Relaxed point defects in AlN (P63mc)

Each is one defect in a periodic cell, named by the atoms that it adds and removes. Nearby atoms may have rearranged, and its site needn't be the most stable one. Unless it was free, the lattice is the bulk crystal's, which may come from another functional.

One interstitial H atom (Al32HN32, charge +1), loosely relaxed in r2SCAN:
65
Lattice="7.7672 2.6906 -4.9787 -1.5534 8.0719 -4.9787 7.7672 2.6906 4.9787" pbc="T T T"
N 4.659 9.841 -8.06
N 7.752 9.877 -8.065
Al 6.214 8.954 -7.465
N 4.669 6.273 -5.561
N 7.777 6.277 -5.578
N 3.113 8.966 -5.57
N 6.216 8.967 -5.568
N 9.319 8.973 -5.572
N 10.87 11.658 -5.571
Al 7.803 4.467 -5.14
Al 3.112 7.172 -4.98
Al 6.22 7.177 -4.988
Al 9.328 7.18 -4.988
Al 4.662 9.845 -4.961
Al 7.766 9.864 -4.985
Al 10.874 9.865 -4.981
Al 12.427 12.547 -4.987
H 6.81 4.991 -3.44
N 1.561 4.492 -3.076
N 4.687 4.478 -3.077
N 7.689 4.533 -3.117
N 10.853 4.49 -3.086
N 3.107 7.174 -3.081
N 6.229 7.161 -3.077
N 9.339 7.187 -3.082
N 12.431 7.173 -3.074
N 4.655 9.855 -3.074
N 7.77 9.861 -3.087
N 10.883 9.859 -3.082
N 13.984 9.862 -3.075
Al 3.105 3.586 -2.492
Al 9.344 3.57 -2.491
Al 1.556 6.283 -2.489
Al 4.656 6.282 -2.479
Al 10.884 6.283 -2.486
Al 3.102 8.963 -2.488
Al 6.213 8.971 -2.491
Al 9.335 8.981 -2.492
Al 12.433 8.965 -2.484
Al 10.869 11.637 -2.491
Al 6.135 3.484 -2.412
Al 7.81 6.389 -2.424
N 1.581 0.881 -0.604
N 3.114 3.587 -0.594
N 6.216 3.577 -0.561
N 9.3 3.598 -0.612
N 4.665 6.275 -0.586
N 7.776 6.28 -0.567
N 10.877 6.276 -0.589
N 13.989 6.271 -0.598
N 6.217 8.963 -0.593
N 9.326 8.964 -0.592
Al 3.12 1.795 -0.01
Al 4.654 4.489 0.013
Al 7.765 4.486 0.023
Al 10.874 4.485 -0.007
Al 6.208 7.177 0.011
Al 9.337 7.182 0.014
Al 12.429 7.168 -0.012
Al 7.772 9.852 -0.01
N 7.774 4.48 1.92
N 10.88 4.484 1.892
Al 6.209 3.577 2.477
Al 9.34 3.576 2.471
Al 7.774 6.287 2.476

One interstitial H atom (Al78HN78, charge -1), relaxed in r2SCAN:
157
Lattice="10.874 2.6906 4.9787 6.2137 5.3812 -9.9573 -1.5534 8.0719 9.9573" pbc="T T T"
Al 7.769 6.426 -7.43
N 4.662 6.277 -5.576
N 10.873 6.277 -5.57
N 7.767 6.241 -5.505
Al 4.663 4.486 -4.987
Al 6.219 7.177 -4.964
Al 9.314 7.179 -4.965
Al 12.424 7.175 -4.983
N 4.662 4.483 -3.088
N 7.765 4.467 -3.063
N 6.208 7.172 -3.06
N 9.32 7.175 -3.061
N 12.423 7.175 -3.079
N 15.524 7.165 -3.083
N 7.764 9.873 -3.061
N 10.88 9.871 -3.065
N 13.968 9.863 -3.083
Al 3.108 3.585 -2.503
Al 6.207 3.58 -2.485
Al 4.659 6.271 -2.482
Al 7.764 6.271 -2.493
Al 10.87 6.28 -2.491
Al 13.979 6.277 -2.497
Al 6.21 8.971 -2.489
Al 9.32 8.974 -2.494
Al 12.427 8.971 -2.49
Al 15.521 8.962 -2.506
N 1.555 0.901 -0.617
N 3.105 3.586 -0.617
N 6.202 3.583 -0.586
N 4.655 6.269 -0.582
N 7.764 6.275 -0.591
N 10.874 6.278 -0.592
N 13.98 6.278 -0.598
N 6.212 8.969 -0.584
N 9.32 8.971 -0.59
N 12.43 8.968 -0.59
N 4.667 11.671 -0.583
N 7.764 11.668 -0.582
N 10.878 11.66 -0.592
N 13.979 11.66 -0.589
Al 3.122 1.786 -0.03
Al 4.64 4.471 0.026
Al 7.757 4.481 -0.005
Al 10.872 4.483 -0.007
Al 3.106 7.177 -0.001
Al 6.209 7.171 0
Al 9.315 7.176 -0.008
Al 12.428 7.175 -0.007
Al 4.663 9.875 0.002
Al 7.766 9.872 0.001
Al 10.874 9.867 -0.006
Al 13.989 9.867 -0.005
Al 6.216 12.583 0.028
Al 9.324 12.558 0
N -0.075 1.749 1.822
N 3.187 1.75 1.824
N 1.554 4.576 1.822
N 4.614 4.46 1.921
N 7.752 4.484 1.893
N 10.869 4.483 1.886
N 3.115 7.195 1.897
N 6.208 7.171 1.901
N 9.316 7.176 1.889
N 12.429 7.176 1.886
N 4.666 9.882 1.902
N 7.766 9.873 1.902
N 10.873 9.863 1.891
N 13.988 9.867 1.895
N 9.331 12.544 1.899
N 6.217 12.61 1.922
N 12.429 12.552 1.9
N 15.526 12.566 1.917
Al 0.127 3.516 2.525
Al 2.981 3.516 2.526
Al 6.185 3.586 2.487
Al 9.308 3.586 2.472
Al 1.556 6.297 2.473
Al 4.648 6.256 2.488
Al 7.765 6.277 2.489
Al 10.872 6.279 2.475
Al 3.114 8.98 2.484
Al 6.213 8.97 2.486
Al 9.319 8.968 2.488
Al 12.43 8.973 2.471
Al 4.676 11.689 2.486
Al 7.755 11.683 2.49
Al 10.875 11.654 2.487
Al 13.982 11.66 2.492
Al 9.337 14.341 2.477
Al 12.434 14.349 2.486
H 1.554 2.691 3.091
N 6.216 3.586 4.389
N 9.305 3.579 4.357
N 1.556 6.279 4.381
N 4.668 6.284 4.391
N 7.776 6.279 4.39
N 10.877 6.278 4.36
N 3.109 8.97 4.384
N 6.218 8.968 4.387
N 9.326 8.961 4.389
N 12.43 8.99 4.357
N 4.658 11.654 4.387
N 7.771 11.65 4.394
N 10.874 11.661 4.386
N 13.983 11.665 4.391
N 12.428 14.348 4.386
N -0.03 3.604 4.451
N 3.136 3.605 4.451
Al 10.861 4.477 4.947
Al 12.428 7.191 4.946
Al 1.552 4.48 4.992
Al 4.672 4.492 4.988
Al 7.768 4.481 4.974
Al 3.109 7.171 4.97
Al 6.222 7.174 4.977
Al 9.342 7.163 4.999
Al 1.555 9.866 4.969
Al 4.664 9.865 4.971
Al 7.775 9.859 4.978
Al 10.877 9.866 4.974
Al 6.213 12.539 4.99
Al 9.318 12.557 4.976
Al 12.427 12.557 4.977
Al 13.98 15.251 4.976
N 9.368 7.148 6.895
N 0.003 7.175 6.87
N 3.11 7.168 6.87
N 6.228 7.173 6.877
N 1.557 9.863 6.863
N 4.667 9.861 6.869
N 7.78 9.854 6.878
N 10.87 9.881 6.873
N 9.316 12.559 6.879
N 12.425 12.557 6.877
Al 3.114 8.962 7.45
Al 1.553 6.283 7.475
Al 4.67 6.281 7.467
Al 7.799 6.277 7.465
Al 9.34 8.942 7.465
Al 0 8.969 7.455
Al 6.221 8.965 7.464
Al 7.768 11.648 7.468
Al 10.87 11.662 7.461
N 3.124 8.958 9.336
N 6.219 8.967 9.363
N 9.322 8.973 9.366
N 7.764 11.657 9.368
N 10.873 11.661 9.361
Al 6.216 7.173 9.955
Al 9.311 7.183 9.97
Al 4.661 9.86 9.955
Al 7.772 9.862 9.953
Al 10.878 9.862 9.95
N 4.678 9.861 11.854
N 7.771 9.863 11.85
Al 9.326 8.977 12.453
